Relaxed structures from a DFT study of one Hf atom on free-standing monolayer 1H-WS2 with two neighbouring S vacancies in the upper face

They can include metastable forms and reference structures, such as a clean host or a free molecule. Learned potentials proposed many of the starting structures, and made any amorphous part.

A slab (HfS52W27, net moment 2 μB), relaxed in r2SCAN+rVV10:
80
Lattice="14.2655 8.2362 0 -14.2655 8.2362 0 0 0 17" pbc="T T F"
S -0.795 1.478 6.697
S 0.788 15.108 6.722
S 2.371 1.465 6.886
S -2.4 4.155 6.925
S 0.814 4.159 6.936
S 11.84 6.842 6.852
S -10.251 6.86 6.899
S 10.297 9.638 6.931
S -0.848 12.35 6.925
S 2.45 12.32 6.878
S -5.543 4.139 7.003
S -7.13 6.901 7.028
S -3.974 6.906 7.03
S -0.8 6.911 6.999
S 2.39 6.875 7.029
S 8.722 6.875 7.037
S -2.389 9.642 7.038
S 0.782 9.623 7
S 3.984 9.594 7.014
S 7.15 9.603 7.022
S 5.595 12.345 6.979
S -3.98 12.37 7.041
S 3.974 4.119 7.06
S 7.126 4.132 7.08
S 5.559 6.858 7.065
S -8.738 9.648 7.053
S -5.563 9.642 7.072
W 13.48 7.888 8.221
W -11.961 7.799 8.331
W 0.694 2.249 8.382
W -2.3 2.272 8.399
W 0.819 13.304 8.354
W -0.796 5.03 8.504
W 10.383 7.823 8.518
W 2.381 10.55 8.532
W -2.344 13.343 8.519
W 3.961 13.276 8.473
W 3.891 2.269 8.593
W -3.952 5.043 8.555
W 2.363 5.03 8.578
W 5.54 5.037 8.639
W -7.127 5.051 8.567
W 8.733 5.061 8.619
W -8.759 7.793 8.565
W -5.555 7.798 8.612
W -2.376 7.804 8.589
W 0.791 7.796 8.573
W 3.965 7.788 8.604
W 7.156 7.796 8.61
W -7.154 10.54 8.639
W 5.565 10.535 8.569
W 8.751 10.542 8.558
W -3.956 10.558 8.619
W -0.78 10.576 8.563
S -2.322 4.04 10.043
S 0.724 4.014 10.041
S -10.473 6.871 10.022
S 12.137 7.025 10.045
S 2.345 12.453 10.028
S 2.077 1.224 10.066
S -5.529 4.13 10.125
S -0.788 6.841 10.116
S -7.175 6.873 10.143
S -3.949 6.859 10.148
S 2.356 6.863 10.15
S 8.808 6.924 10.14
S 7.168 9.643 10.144
S 10.447 9.641 10.053
S 0.805 9.65 10.118
S 3.955 9.652 10.131
S -3.896 12.426 10.146
S 5.522 12.388 10.096
S -0.707 12.519 10.077
S 3.908 4.095 10.169
S 7.141 4.14 10.198
S 5.555 6.889 10.18
S -8.788 9.594 10.163
S -5.546 9.626 10.186
S -2.344 9.65 10.154
Hf 0.619 15.189 10.303

A slab (HfS52W27, net moment 2 μB), relaxed in r2SCAN+rVV10:
80
Lattice="14.2655 8.2362 0 -14.2655 8.2362 0 0 0 17" pbc="T T F"
Hf 13.448 7.764 5.991
S 0.794 15.076 7.65
S -0.811 1.384 7.652
S 2.415 1.396 7.729
S 11.888 6.863 7.715
S -2.403 4.112 7.803
S 0.811 4.12 7.786
S -10.295 6.88 7.787
S 10.287 9.631 7.799
S -0.784 12.328 7.797
S 2.359 12.335 7.802
S -5.56 4.122 7.865
S 3.978 4.121 7.868
S 7.138 4.122 7.889
S -7.133 6.871 7.871
S -3.971 6.865 7.876
S -0.797 6.864 7.854
S 2.384 6.861 7.871
S 5.55 6.863 7.891
S 8.716 6.869 7.865
S -8.709 9.622 7.868
S -5.549 9.611 7.891
S -2.381 9.604 7.874
S 0.79 9.597 7.865
S 3.961 9.602 7.876
S 7.127 9.609 7.875
S -3.96 12.35 7.865
S 5.545 12.352 7.855
W 0.771 2.201 9.244
W -11.979 7.809 9.243
W -0.753 16.035 9.223
W -2.333 2.229 9.298
W 0.76 13.335 9.296
W 3.931 2.271 9.402
W -7.146 5.038 9.427
W -3.96 5.016 9.416
W -0.794 4.986 9.367
W 2.368 5.008 9.408
W 5.547 5.029 9.449
W 8.74 5.047 9.433
W -8.746 7.785 9.408
W -5.553 7.775 9.447
W -2.376 7.769 9.433
W 0.79 7.766 9.427
W 3.958 7.777 9.447
W 7.145 7.785 9.442
W 10.361 7.811 9.371
W -7.138 10.526 9.449
W -3.952 10.531 9.442
W -0.786 10.535 9.417
W 2.363 10.536 9.416
W 5.541 10.532 9.433
W 8.731 10.525 9.418
W -2.322 13.302 9.371
W 3.919 13.292 9.367
S 2.204 1.275 10.9
S -2.33 4.015 10.919
S 0.747 3.975 10.893
S -10.454 6.898 10.891
S 12.074 6.97 10.894
S 10.412 9.605 10.938
S -0.743 12.449 10.937
S 2.31 12.448 10.918
S -5.545 4.113 10.985
S 3.931 4.086 10.987
S 7.149 4.128 11.006
S -3.954 6.839 10.996
S -0.79 6.806 10.967
S 2.361 6.831 10.992
S -7.171 6.866 10.992
S 5.554 6.867 11.009
S 8.786 6.893 10.973
S -8.763 9.598 10.987
S -5.543 9.613 11.009
S -2.36 9.616 10.996
S 0.789 9.614 10.985
S 3.946 9.629 10.996
S 7.148 9.622 10.996
S -3.904 12.398 10.973
S 5.497 12.387 10.967

A slab (HfS52W27), relaxed in r2SCAN+rVV10:
80
Lattice="14.2655 8.2362 0 -14.2655 8.2362 0 0 0 17" pbc="T T F"
Hf 12.04 8.579 6.275
S -0.532 1.763 6.947
S -2.557 14.681 7.138
S 10.213 9.676 7.22
S 0.729 15.111 7.237
S -2.379 4.237 7.368
S 8.612 6.773 7.426
S -0.769 12.264 7.444
S 2.371 12.332 7.436
S 2.416 1.403 7.451
S -5.564 4.166 7.477
S 0.895 4.22 7.469
S -10.32 6.896 7.455
S -0.777 6.931 7.519
S 0.799 9.596 7.545
S 3.958 9.597 7.54
S 7.101 9.596 7.481
S -4.014 12.231 7.536
S 5.552 12.353 7.494
S 3.977 4.109 7.587
S 5.521 6.835 7.57
S -7.153 6.886 7.553
S -3.978 6.899 7.552
S 2.402 6.879 7.573
S -8.734 9.616 7.583
S -5.578 9.587 7.602
S -2.391 9.597 7.568
S -7.17 12.305 7.583
W 13.267 7.95 8.513
W -2.13 2.365 8.781
W 10.326 7.665 8.826
W 0.718 2.32 8.907
W -12.034 7.729 8.899
W 0.806 13.362 8.895
W -3.942 5.015 9.037
W -0.774 5.052 9.001
W 8.74 10.533 8.972
W -2.338 13.216 8.989
W 3.927 13.286 9.01
W 3.92 2.264 9.119
W -7.141 5.031 9.072
W 2.396 5.043 9.13
W -8.774 7.771 9.102
W -5.568 7.758 9.143
W -2.37 7.774 9.12
W 0.805 7.787 9.121
W 3.969 7.793 9.135
W 7.157 7.772 9.059
W -0.776 10.526 9.093
W 5.555 10.529 9.069
W 2.373 10.552 9.079
W -5.553 13.251 9.08
W 5.544 5.017 9.154
W -7.157 10.5 9.168
W -3.971 10.489 9.15
S 12.082 6.99 10.331
S 10.537 9.562 10.314
S 2.12 1.243 10.534
S -2.283 3.985 10.522
S 0.73 4.029 10.586
S -5.512 4.061 10.592
S -10.498 6.866 10.561
S 8.833 6.901 10.562
S 7.217 9.627 10.594
S -3.903 12.392 10.638
S 5.511 12.374 10.61
S -0.707 12.487 10.561
S 2.31 12.478 10.563
S 3.936 4.083 10.711
S -7.187 6.828 10.673
S -3.95 6.801 10.663
S -0.783 6.82 10.65
S 2.381 6.871 10.702
S 5.59 6.888 10.678
S -8.789 9.567 10.703
S -5.559 9.579 10.725
S -2.348 9.61 10.693
S 0.809 9.641 10.669
S 3.971 9.66 10.662
S -7.109 12.358 10.704

A slab (HfS52W27), relaxed in r2SCAN+rVV10:
80
Lattice="14.2655 8.2362 0 -14.2655 8.2362 0 0 0 17" pbc="T T F"
Hf -13.414 8.72 6.134
S 0.74 14.994 7.449
S -0.901 1.369 7.462
S 2.561 1.481 7.479
S -2.419 4.121 7.632
S 0.813 4.142 7.581
S -10.273 6.869 7.58
S 10.254 9.619 7.644
S -0.811 12.299 7.64
S 2.361 12.312 7.63
S -2.413 15.075 7.553
S -5.564 4.117 7.709
S 7.146 4.125 7.743
S 4.013 4.159 7.7
S -7.121 6.868 7.706
S -3.973 6.867 7.72
S -0.801 6.871 7.688
S 2.39 6.87 7.707
S 5.558 6.871 7.744
S 8.704 6.859 7.714
S -8.658 9.631 7.699
S -5.536 9.61 7.743
S -2.385 9.599 7.725
S 0.785 9.591 7.707
S 3.963 9.596 7.719
S 7.124 9.606 7.726
S -3.975 12.34 7.713
S 5.552 12.341 7.687
W 0.835 2.173 8.982
W -11.973 7.878 8.977
W -0.819 15.986 9.008
W -2.358 2.224 9.119
W 0.741 13.313 9.112
W 3.99 2.304 9.232
W -0.799 4.984 9.184
W 2.373 5.006 9.225
W -8.744 7.786 9.224
W 10.349 7.783 9.211
W -2.351 13.3 9.209
W 3.916 13.287 9.181
W -7.149 5.037 9.265
W -3.964 5.015 9.255
W 5.559 5.041 9.303
W -5.552 7.773 9.295
W -2.376 7.763 9.279
W 0.79 7.761 9.265
W 3.958 7.777 9.295
W 7.146 7.787 9.299
W -7.12 10.527 9.302
W -3.949 10.527 9.298
W -0.79 10.527 9.267
W 2.363 10.528 9.254
W 5.538 10.531 9.279
W 8.725 10.522 9.269
W -5.529 13.278 9.292
S 2.227 1.286 10.685
S 0.747 3.925 10.669
S -2.326 4.003 10.741
S -10.497 6.921 10.662
S 2.301 12.455 10.737
S -2.19 15.202 10.735
S -5.549 4.116 10.829
S 3.929 4.098 10.827
S -3.954 6.832 10.844
S -0.787 6.787 10.8
S 2.356 6.816 10.827
S -7.186 6.866 10.826
S 8.786 6.891 10.829
S -8.751 9.587 10.826
S -2.356 9.605 10.849
S 0.792 9.607 10.828
S 3.941 9.631 10.843
S 7.142 9.628 10.849
S 10.415 9.595 10.776
S -3.904 12.395 10.829
S 5.483 12.397 10.799
S -0.748 12.454 10.774
S 5.552 6.874 10.865
S -5.536 9.604 10.864
S -7.117 12.362 10.866

A slab (HfS52W27, net moment 2 μB), relaxed in r2SCAN+rVV10:
80
Lattice="14.2655 8.2362 0 -14.2655 8.2362 0 0 0 17" pbc="T T F"
S -0.817 1.647 6.687
S 0.908 15.001 6.704
S -2.573 14.979 6.849
S 2.356 1.392 7.049
S -2.433 4.227 7
S 0.815 4.195 7.031
S 10.253 9.656 6.997
S -0.871 12.33 7.016
S 2.492 12.282 6.96
S -5.565 4.154 7.104
S -10.276 6.875 7.054
S -3.997 6.929 7.141
S -0.818 6.934 7.1
S 2.375 6.875 7.138
S 8.666 6.865 7.123
S 0.768 9.618 7.1
S 3.986 9.573 7.115
S 7.125 9.598 7.118
S -4.031 12.333 7.142
S 5.592 12.346 7.091
S 3.95 4.102 7.178
S 7.096 4.118 7.196
S 5.532 6.84 7.171
S -7.147 6.903 7.151
S -8.759 9.637 7.181
S -5.591 9.638 7.193
S -2.402 9.645 7.154
Hf 13.445 7.892 8.089
W -2.343 2.344 8.443
W 0.836 13.255 8.408
W 0.661 2.308 8.471
W -12.01 7.717 8.526
W -0.812 5.056 8.597
W 10.337 7.835 8.569
W 2.382 10.525 8.626
W 8.731 10.544 8.642
W -2.394 13.302 8.605
W 3.969 13.273 8.592
W 3.867 2.257 8.713
W -7.138 5.05 8.683
W 2.344 5.035 8.691
W -3.972 5.066 8.657
W 8.707 5.056 8.723
W -8.765 7.785 8.698
W -5.573 7.8 8.735
W -2.391 7.812 8.702
W 0.777 7.8 8.68
W 3.951 7.778 8.714
W 7.126 7.789 8.709
W 5.554 10.528 8.675
W -3.98 10.551 8.737
W -0.782 10.581 8.668
W 5.515 5.028 8.754
W -7.178 10.534 8.764
S -2.339 4.057 10.132
S 12.072 6.981 10.123
S 10.452 9.654 10.109
S 2.346 12.416 10.106
S 2.04 1.248 10.155
S 0.69 4.032 10.152
S -5.536 4.122 10.227
S -10.448 6.848 10.169
S -0.803 6.848 10.224
S 8.793 6.933 10.226
S 3.948 9.641 10.237
S 7.162 9.638 10.242
S 0.8 9.652 10.223
S 5.519 12.374 10.214
S -0.735 12.55 10.211
W 0.253 14.947 10.152
S 3.881 4.088 10.286
S 7.12 4.143 10.313
S -7.18 6.863 10.271
S -3.962 6.864 10.265
S 2.338 6.864 10.262
S 5.538 6.882 10.292
S -8.814 9.59 10.292
S -5.566 9.626 10.311
S -2.349 9.658 10.265
S -3.929 12.416 10.257

A slab (HfS52W27), relaxed in r2SCAN+rVV10:
80
Lattice="14.2655 8.2362 0 -14.2655 8.2362 0 0 0 17" pbc="T T F"
S -0.747 2.105 6.498
S -2.847 14.737 6.79
Hf 13.135 8.089 6.971
S 2.411 1.419 7.142
S -2.462 4.296 7.138
S 10.276 9.63 7.089
S 0.917 14.988 7.087
S 0.893 4.267 7.188
S -10.212 6.846 7.209
S -0.809 12.267 7.203
S 2.43 12.275 7.219
S -5.574 4.144 7.272
S 3.99 4.128 7.346
S 8.625 6.843 7.291
S -7.121 6.877 7.333
S -3.997 6.92 7.321
S -0.791 6.949 7.266
S 2.413 6.889 7.338
S -8.721 9.626 7.349
S -2.41 9.603 7.326
S 0.812 9.594 7.312
S 3.99 9.578 7.337
S 7.117 9.592 7.299
S -4.031 12.256 7.323
S 5.563 12.338 7.302
S 7.108 4.106 7.37
S 5.54 6.846 7.371
S -5.584 9.608 7.378
W 0.642 2.323 8.538
W -2.268 2.371 8.486
W -0.792 5.062 8.734
W -11.891 7.8 8.662
W 10.374 7.781 8.656
W 0.776 13.224 8.704
W -3.973 5.051 8.824
W 8.764 10.52 8.78
W -2.362 13.273 8.751
W 3.939 13.278 8.806
W 3.891 2.274 8.856
W -7.134 5.032 8.871
W 2.387 5.041 8.874
W 5.543 5.026 8.942
W 8.721 5.033 8.888
W -8.731 7.777 8.87
W -5.562 7.777 8.925
W -2.382 7.783 8.88
W 0.797 7.78 8.878
W 3.972 7.779 8.93
W 7.142 7.788 8.896
W -7.16 10.525 8.943
W -3.973 10.502 8.924
W -0.791 10.511 8.854
W 2.394 10.513 8.864
W 5.565 10.522 8.885
W -0.207 15.607 9.233
S -2.302 4.007 10.246
S 10.548 9.62 10.168
S 2.028 1.29 10.251
S 0.693 3.991 10.27
S -10.439 6.891 10.339
S -0.768 12.423 10.342
S -2.255 15.143 10.343
S -5.513 4.077 10.392
S -3.948 6.829 10.449
S -0.793 6.81 10.4
S 8.85 6.93 10.367
S 0.797 9.618 10.433
S 7.217 9.637 10.42
S -3.899 12.396 10.409
S 2.317 12.426 10.357
S 5.515 12.378 10.414
S 3.908 4.07 10.465
S 7.15 4.133 10.496
S -7.167 6.844 10.46
S 2.356 6.846 10.467
S 5.573 6.874 10.492
S -8.807 9.59 10.457
S -5.563 9.604 10.502
S -2.352 9.607 10.46
S 3.974 9.635 10.466

A slab (HfS52W27), relaxed in r2SCAN+rVV10:
80
Lattice="14.2655 8.2362 0 -14.2655 8.2362 0 0 0 17" pbc="T T F"
Hf 0.236 0.293 6.417
S -1.152 2.124 6.514
S 1.03 14.639 7.078
S 2.295 1.374 7.215
S 0.804 4.268 7.209
S -10.187 6.789 7.233
S 3.984 4.171 7.284
S -2.531 4.376 7.271
S -8.654 9.589 7.278
S 10.225 9.672 7.26
S -0.756 12.229 7.323
S -2.174 15.206 7.25
S 7.166 4.142 7.365
S -5.583 4.158 7.407
S -7.108 6.868 7.408
S -3.997 6.946 7.422
S 2.4 6.881 7.41
S 5.579 6.873 7.404
S 8.773 6.893 7.353
S -0.803 6.968 7.371
S -5.523 9.636 7.398
S -2.37 9.617 7.418
S 0.828 9.576 7.441
S 4.001 9.557 7.449
S 7.127 9.611 7.406
S 2.462 12.166 7.358
S 5.578 12.311 7.416
S -3.909 12.378 7.356
W 0.36 2.356 8.546
W -2.37 2.458 8.64
W -11.932 7.604 8.661
W -10.292 10.515 8.721
W -0.816 5.085 8.831
W 10.434 7.857 8.823
W 0.85 13.138 8.835
W -0.336 15.732 8.814
W 2.364 4.988 8.883
W 5.555 5.02 8.918
W -8.749 7.789 8.892
W -7.138 10.539 8.914
W 8.729 10.544 8.931
W 3.955 13.25 8.91
W -5.487 13.302 8.912
W -2.262 13.321 8.853
W -7.144 5.045 8.981
W -4.009 5.108 8.963
W 3.994 7.739 8.998
W -5.562 7.826 8.987
W -2.387 7.808 8.987
W 0.799 7.76 8.983
W 7.188 7.779 8.953
W -0.772 10.502 8.981
W 2.419 10.457 9.013
W 5.57 10.5 9.004
W -3.94 10.566 8.959
S 0.982 0.646 10.235
S 0.691 3.929 10.328
S 3.902 3.983 10.406
S -2.334 4.086 10.391
S -10.451 6.912 10.396
S 8.872 6.918 10.444
S -8.836 9.629 10.409
S 10.509 9.676 10.351
S -2.134 15.228 10.356
S -5.548 4.118 10.533
S 7.162 4.137 10.472
S -0.798 6.816 10.508
S 2.377 6.766 10.518
S 5.605 6.814 10.522
S -7.193 6.906 10.516
S -2.381 9.641 10.549
S 7.201 9.591 10.535
S -5.567 9.676 10.521
S -3.865 12.447 10.46
S -0.739 12.421 10.473
S 2.38 12.378 10.507
S 5.521 12.372 10.53
S -3.981 6.903 10.56
S 0.802 9.574 10.568
S 4.004 9.559 10.583

A slab (HfS52W27, net moment 2 μB), relaxed in r2SCAN+rVV10:
80
Lattice="14.2655 8.2362 0 -14.2655 8.2362 0 0 0 17" pbc="T T F"
S -1.221 1.859 5.607
Hf -0.141 0.935 7.312
S 0.723 15.137 8.111
S 2.322 1.363 8.179
S -2.328 4.017 8.226
S 0.791 4.048 8.24
S -5.517 4.096 8.245
S -10.309 6.878 8.188
S -7.122 6.856 8.247
S 11.911 6.933 8.168
S 10.383 9.592 8.214
S -0.771 12.349 8.204
S 2.363 12.341 8.192
S 5.569 12.335 8.229
S -3.939 12.36 8.248
S 3.97 4.104 8.272
S -3.939 6.83 8.255
S -0.779 6.836 8.253
S 2.387 6.829 8.268
S 5.561 6.846 8.277
S 8.733 6.857 8.258
S -8.72 9.609 8.259
S -5.533 9.597 8.265
S -2.361 9.597 8.254
S 0.801 9.588 8.251
S 3.975 9.589 8.255
S 7.167 9.59 8.255
S -7.12 12.344 8.273
W -2.213 2.12 9.724
W -11.964 7.744 9.698
W 13.405 7.953 9.696
W 0.808 13.348 9.706
W 0.716 2.202 9.789
W -7.119 5.018 9.799
W -3.922 4.979 9.804
W -0.775 4.97 9.791
W 2.376 4.99 9.831
W 5.555 5.012 9.838
W -8.737 7.767 9.794
W -5.532 7.754 9.817
W -2.359 7.757 9.815
W 0.802 7.757 9.82
W 3.969 7.764 9.83
W 7.159 7.769 9.828
W 10.357 7.78 9.792
W -10.334 10.498 9.811
W -7.127 10.508 9.826
W -3.938 10.525 9.815
W -0.771 10.535 9.801
W 2.379 10.532 9.797
W 5.567 10.514 9.807
W 8.773 10.504 9.805
W -5.519 13.267 9.822
W -2.32 13.313 9.769
W 3.947 13.277 9.752
S -2.309 3.967 11.324
S -10.408 6.854 11.307
S -12.023 9.474 11.331
S 10.449 9.605 11.339
S 2.344 12.436 11.313
S 5.531 12.364 11.342
S -0.716 12.451 11.316
S -2.216 15.181 11.321
S 0.757 4.022 11.362
S -5.519 4.096 11.362
S 3.953 4.069 11.392
S -7.146 6.847 11.365
S -3.936 6.817 11.372
S -0.783 6.814 11.367
S 2.379 6.835 11.387
S 5.562 6.854 11.393
S 8.771 6.866 11.38
S -8.745 9.585 11.371
S -5.526 9.593 11.378
S -2.349 9.611 11.372
S 0.804 9.614 11.369
S 3.967 9.621 11.371
S 7.172 9.611 11.375
S -7.108 12.339 11.39
S -3.894 12.379 11.357
